Relaxed surfaces of NiCrO4 (Cmcm)

Miller indices refer to the conventional cell with roughly a = 5.5 Å, b = 8.2 Å, c = 6.1 Å. A slab's termination, or an adsorbate's site, needn't be the most stable one. Unless it was free, the lattice is the bulk crystal's, which may come from another functional.

A (011) slab (12 Cr, 12 Ni and 48 O atoms), relaxed in r2SCAN+rVV10:
72
Lattice="5.4617 0 0 0 10.1899 0 0 0 28.7314" pbc="T T F"
O 0 4.844 7.073
O 1.339 2.23 7.313
O 4.122 2.23 7.313
O 0 10.013 7.308
Cr 0 1.425 7.821
Ni 2.731 3.11 8.33
Ni 0 8.529 8.424
Cr 0 5.083 8.615
O 0 6.701 8.918
O 1.42 4.373 9.261
O 4.042 4.373 9.261
O 0 1.428 9.448
O 2.731 1.724 9.686
O 2.731 6.828 9.687
O 1.343 9.149 9.689
O 4.119 9.149 9.689
Cr 2.731 8.343 10.231
Ni 2.731 5.095 10.644
Ni 0 0.036 10.793
Cr 2.731 1.842 11.289
O 2.731 3.405 11.684
O 2.731 8.342 11.839
O 1.341 1.081 11.89
O 4.121 1.081 11.89
O 1.399 5.839 12.017
O 4.063 5.839 12.017
O 0 3.535 12.141
O 0 8.741 12.077
Cr 0 5.078 12.6
Ni 0 1.841 13.187
Ni 2.731 6.884 13.152
Cr 0 8.764 13.689
O 0 0.109 14.183
O 0 5.133 14.214
O 1.395 7.98 14.245
O 4.066 7.98 14.245
O 2.731 0.297 14.547
O 1.335 2.616 14.485
O 4.126 2.616 14.485
O 2.731 5.462 14.516
Cr 2.731 1.832 15.041
Ni 2.731 8.755 15.543
Ni 0 3.712 15.578
Cr 2.731 5.518 16.13
O 2.731 7.061 16.589
O 2.731 1.855 16.653
O 1.332 4.757 16.713
O 4.13 4.757 16.713
O 1.39 9.514 16.84
O 4.071 9.514 16.84
O 0 2.254 16.891
O 0 7.191 17.046
Cr 0 8.754 17.441
Ni 2.731 0.37 17.937
Ni 0 5.501 18.086
Cr 0 2.253 18.499
O 1.388 1.447 19.041
O 4.074 1.447 19.041
O 0 3.767 19.043
O 0 8.871 19.044
O 2.731 9.168 19.282
O 1.311 6.223 19.469
O 4.151 6.223 19.469
O 2.731 3.895 19.812
Cr 2.731 5.513 20.115
Ni 2.731 2.067 20.305
Ni 0 7.486 20.4
Cr 2.731 9.171 20.909
O 2.731 0.583 21.422
O 1.392 8.366 21.417
O 4.07 8.366 21.417
O 2.731 5.751 21.657

A (112) slab (20 Cr, 20 Ni and 80 O atoms), relaxed in r2SCAN+rVV10:
120
Lattice="9.8136 0 0 3.7342 10.9417 0 0 0 27.8845" pbc="T T F"
O 4.899 0.593 7.034
O 9.805 0.593 7.034
O 5.794 10.542 8.331
O 10.701 10.542 8.331
O 5.208 7.75 8.386
O 10.115 7.75 8.386
Cr 0.53 0.203 8.455
Cr 5.437 0.203 8.455
O 4.301 5.173 8.482
O 9.208 5.173 8.482
Ni 6.668 8.937 8.971
Ni 11.575 8.937 8.971
Ni 4.938 3.501 9.108
Ni 9.845 3.501 9.108
O 8.273 9.96 9.145
O 13.18 9.96 9.145
Cr 4.365 6.654 9.247
Cr 9.272 6.654 9.247
O 5.385 1.649 9.457
O 10.292 1.648 9.457
O 1.738 4.178 9.636
O 6.644 4.178 9.636
O 2.799 7.24 9.577
O 7.706 7.24 9.577
O 5.144 6.431 10.648
O 10.051 6.431 10.648
O 4.023 3.39 10.823
O 8.93 3.39 10.823
O 6.184 9.029 10.88
O 11.091 9.029 10.88
O 3.266 0.675 11.005
O 8.172 0.675 11.005
Cr 2.432 3.91 11.081
Cr 7.339 3.91 11.081
Ni 4.913 1.678 11.42
Ni 9.82 1.678 11.42
Ni 6.789 7.188 11.409
Ni 11.696 7.188 11.409
Cr 6.216 10.454 11.797
Cr 11.123 10.454 11.797
O 1.629 2.752 11.853
O 6.536 2.752 11.853
O 2.429 5.32 12.001
O 7.336 5.32 12.001
O 0.901 0.024 12.129
O 5.808 0.024 12.129
O 3.513 7.968 12.202
O 8.42 7.968 12.202
O 5.87 7.154 13.245
O 10.777 7.154 13.245
O 6.997 10.155 13.175
O 11.903 10.155 13.175
O 4.334 1.86 13.366
O 9.241 1.86 13.366
O 5.137 4.439 13.515
O 10.043 4.439 13.515
Cr 4.291 7.67 13.58
Cr 9.198 7.67 13.58
Ni 0 0 13.942
Ni 4.907 0 13.942
Ni 1.867 5.471 13.942
Ni 6.774 5.471 13.942
Cr 4.35 3.272 14.304
Cr 9.257 3.272 14.304
O 3.504 6.502 14.369
O 8.411 6.502 14.369
O 4.307 9.082 14.518
O 9.213 9.082 14.518
O 2.771 3.788 14.639
O 7.677 3.788 14.639
O 1.644 0.786 14.71
O 6.551 0.786 14.71
O 5.128 2.974 15.683
O 10.035 2.974 15.683
O 7.74 10.918 15.755
O 12.647 10.918 15.755
O 6.212 5.622 15.883
O 11.119 5.622 15.883
O 7.012 8.19 16.031
O 11.918 8.19 16.031
Cr 2.425 0.488 16.088
Cr 7.331 0.488 16.088
Ni 1.852 3.754 16.476
Ni 6.758 3.754 16.476
Ni 3.728 9.263 16.464
Ni 8.635 9.263 16.464
Cr 6.209 7.032 16.803
Cr 11.115 7.032 16.803
O 5.375 10.267 16.879
O 10.282 10.267 16.879
O 2.457 1.912 17.004
O 7.364 1.912 17.004
O 4.618 7.552 17.062
O 9.525 7.552 17.062
O 3.497 4.511 17.236
O 8.404 4.511 17.236
O 6.903 6.764 18.249
O 11.81 6.764 18.249
O 5.842 3.702 18.308
O 10.749 3.702 18.308
O 3.256 9.293 18.427
O 8.163 9.293 18.427
Cr 4.276 4.288 18.637
Cr 9.182 4.288 18.637
O 0.368 0.981 18.74
O 5.274 0.981 18.74
Ni 3.702 7.441 18.777
Ni 8.609 7.441 18.777
Ni 1.973 2.004 18.913
Ni 6.879 2.004 18.913
O 4.34 5.769 19.402
O 9.247 5.769 19.402
Cr 8.111 10.738 19.429
Cr 13.018 10.738 19.429
O 3.433 3.192 19.498
O 8.339 3.192 19.498
O 2.847 0.4 19.554
O 7.754 0.4 19.554
O 3.742 10.349 20.85
O 8.649 10.349 20.85

A (010) slab (8 Cr, 8 Ni and 32 O atoms), relaxed in r2SCAN+rVV10:
48
Lattice="5.4617 0 0 0 6.1122 0 0 0 30.662" pbc="T T F"
O 2.731 0.231 7.24
O 2.731 2.826 7.24
Cr 2.731 1.528 8.128
O 1.272 1.528 9.089
O 4.189 1.528 9.089
Ni 0 0.027 9.389
Ni 0 3.029 9.389
O 1.309 4.584 9.448
O 4.153 4.584 9.448
Cr 2.731 4.584 10.388
O 0 0.204 11.315
O 0 2.852 11.315
O 2.731 3.281 11.341
O 2.731 5.887 11.341
Cr 0 1.528 12.235
O 1.407 1.528 13.173
O 4.055 1.528 13.173
Ni 2.731 3.062 13.315
Ni 2.731 6.106 13.315
O 1.399 4.584 13.497
O 4.062 4.584 13.497
Cr 0 4.584 14.452
O 2.731 0.212 15.279
O 2.731 2.844 15.279
O 0 3.268 15.383
O 0 5.9 15.383
Cr 2.731 1.528 16.21
O 1.331 1.528 17.165
O 4.13 1.528 17.165
Ni 0 0.006 17.347
Ni 0 3.05 17.347
O 1.324 4.584 17.489
O 4.138 4.584 17.489
Cr 2.731 4.584 18.427
O 0 0.225 19.321
O 0 2.831 19.321
O 2.731 3.26 19.347
O 2.731 5.908 19.347
Cr 0 1.528 20.274
O 1.422 1.528 21.214
O 4.04 1.528 21.214
Ni 2.731 3.084 21.273
Ni 2.731 6.085 21.273
O 1.459 4.584 21.573
O 4.003 4.584 21.573
Cr 0 4.584 22.534
O 0 3.287 23.422
O 0 5.882 23.422

A (111) slab (12 Cr, 12 Ni and 48 O atoms), relaxed in r2SCAN+rVV10:
72
Lattice="8.1969 0 0 3.6392 9.1138 0 0 0 25.2102" pbc="T T F"
O 4.249 2.91 7.233
O 6.021 7.435 7.281
Ni 6.032 2.901 7.593
O 6.696 4.562 7.983
O 0.644 0.119 8.125
O 4.73 0.056 8.123
O 2.4 4.631 8.173
Cr 5.207 7.916 8.535
Cr 3.337 3.365 8.566
O 6.711 1.69 8.832
O 8.559 6.173 9.048
Ni 8.665 1.743 9.121
O 2.43 2.042 9.097
Ni 10.486 6.355 9.11
O 4.237 6.581 9.094
Cr 5.683 0.351 9.323
Cr 7.574 4.914 9.352
O 10.28 8.198 9.639
O 8.473 3.611 9.699
O 6.237 8.365 9.728
O 4.339 3.817 9.751
O 4.779 0.738 10.701
O 6.582 5.255 10.682
Ni 2.753 0.888 10.774
Ni 4.57 5.502 10.752
O 0.723 1.054 10.93
O 2.546 5.635 10.923
O 2.908 2.602 11.758
O 4.73 7.187 11.755
O 7.006 2.725 11.866
O 8.838 7.309 11.882
Cr 7.97 1.495 12.265
Cr 9.786 6.061 12.258
O 4.82 4.393 12.45
O 6.656 8.944 12.479
Ni 5.026 0.018 12.616
Ni 6.827 4.553 12.596
O 8.836 4.742 12.734
O 7.034 0.178 12.762
Cr 3.883 3.076 12.947
Cr 5.707 7.624 12.955
O 4.848 1.846 13.347
O 6.654 6.376 13.33
O 8.945 1.969 13.455
O 10.762 6.498 13.458
O 2.933 3.517 14.282
O 4.749 8.05 14.289
Ni 9.1 3.683 14.439
O 7.074 3.833 14.512
Ni 10.923 8.183 14.46
O 8.911 8.431 14.531
O 7.514 0.754 15.462
O 3.38 0.96 15.514
O 9.255 5.32 15.484
O 5.212 5.487 15.573
Cr 6.17 4.22 15.89
Cr 7.919 8.771 15.861
O 1.227 2.529 16.115
Ni 3.188 2.828 16.091
O 3.059 7.104 16.119
Ni 5.007 7.33 16.103
O 6.933 7.512 16.164
O 5.142 2.881 16.38
Cr 8.517 1.206 16.646
Cr 10.286 5.769 16.678
O 4.896 9.054 17.039
O 3.013 4.452 17.087
O 7.123 4.514 17.09
O 5.157 0.009 17.229
Ni 5.821 1.671 17.62
O 9.472 6.25 17.931
O 7.605 1.661 17.98

A (011) slab (20 Cr, 20 Ni and 80 O atoms), relaxed in r2SCAN+rVV10 with the first 48 atoms held:
120
Lattice="5.4617 0 0 0 10.1899 0 0 0 38.5125" pbc="T T F"
O 1.344 2.603 14.476
O 4.117 2.603 14.476
O 2.731 5.458 14.517
O 2.731 0.302 14.562
Cr 2.731 1.834 15.052
Ni 0 3.666 15.588
Ni 2.731 8.761 15.588
Cr 2.731 5.499 16.125
O 2.731 7.03 16.614
O 2.731 1.875 16.66
O 1.344 4.73 16.701
O 4.117 4.73 16.701
O 1.386 9.531 16.921
O 4.075 9.531 16.921
O 0 2.196 16.962
O 0 7.23 17.007
Cr 0 8.762 17.497
Ni 2.731 0.404 18.034
Ni 0 5.499 18.034
Cr 0 2.237 18.57
O 1.386 1.468 19.146
O 4.075 1.468 19.146
O 0 3.768 19.06
O 0 8.803 19.105
O 1.344 6.269 19.366
O 4.117 6.269 19.366
O 2.731 9.124 19.407
O 2.731 3.969 19.453
Cr 2.731 5.5 19.943
Ni 2.731 2.238 20.479
Ni 0 7.333 20.479
Cr 2.731 9.165 21.015
O 2.731 0.507 21.505
O 2.731 5.541 21.55
O 1.344 8.396 21.591
O 4.117 8.396 21.591
O 1.386 3.007 21.812
O 4.075 3.007 21.812
O 0 0.707 21.898
O 0 5.862 21.853
Cr 0 2.238 22.388
Ni 2.731 4.071 22.924
Ni 0 9.166 22.924
Cr 0 5.903 23.46
O 0 2.279 23.996
O 1.386 5.134 24.037
O 4.075 5.134 24.037
O 0 7.435 23.95
O 0 4.837 7.092
O 1.339 2.224 7.331
O 4.123 2.224 7.331
O 0 10.006 7.323
Cr 0 1.418 7.838
Ni 2.731 3.106 8.348
Ni 0 8.522 8.44
Cr 0 5.076 8.633
O 0 6.695 8.935
O 1.42 4.367 9.281
O 4.042 4.367 9.281
O 0 1.417 9.465
O 2.731 1.717 9.699
O 2.731 6.822 9.71
O 1.342 9.14 9.707
O 4.119 9.14 9.707
Cr 2.731 8.337 10.251
Ni 2.731 5.09 10.666
Ni 0 0.024 10.811
Cr 2.731 1.834 11.302
O 2.731 3.396 11.699
O 1.341 1.071 11.901
O 4.12 1.071 11.901
O 2.731 8.342 11.86
O 1.398 5.836 12.038
O 4.063 5.836 12.038
O 0 3.53 12.143
O 0 8.736 12.108
Cr 0 5.069 12.616
Ni 0 1.833 13.189
Ni 2.731 6.89 13.173
Cr 0 8.764 13.72
O 0 0.111 14.207
O 0 5.108 14.229
O 1.399 7.986 14.28
O 4.063 7.986 14.28
O 1.332 9.941 24.233
O 4.129 9.941 24.233
O 2.731 2.629 24.283
O 2.731 7.626 24.306
Cr 2.731 9.163 24.792
Ni 0 0.847 25.339
Ni 2.731 5.904 25.324
Cr 2.731 2.668 25.897
O 2.731 4.207 26.369
O 2.731 9.191 26.404
O 1.332 1.901 26.474
O 4.129 1.901 26.474
O 1.39 6.666 26.611
O 4.072 6.666 26.611
O 0 9.585 26.653
O 0 4.341 26.814
Cr 0 5.903 27.21
Ni 2.731 7.713 27.702
Ni 0 2.647 27.846
Cr 0 9.59 28.261
O 0 0.915 28.802
O 0 6.02 28.813
O 1.389 8.787 28.805
O 4.073 8.787 28.805
O 2.731 6.32 29.048
O 1.311 3.37 29.232
O 4.151 3.37 29.232
O 2.731 1.042 29.577
Cr 2.731 2.661 29.879
Ni 2.731 9.405 30.072
Ni 0 4.631 30.164
Cr 2.731 6.319 30.675
O 1.392 5.513 31.182
O 4.07 5.513 31.182
O 2.731 7.921 31.189
O 2.731 2.9 31.421
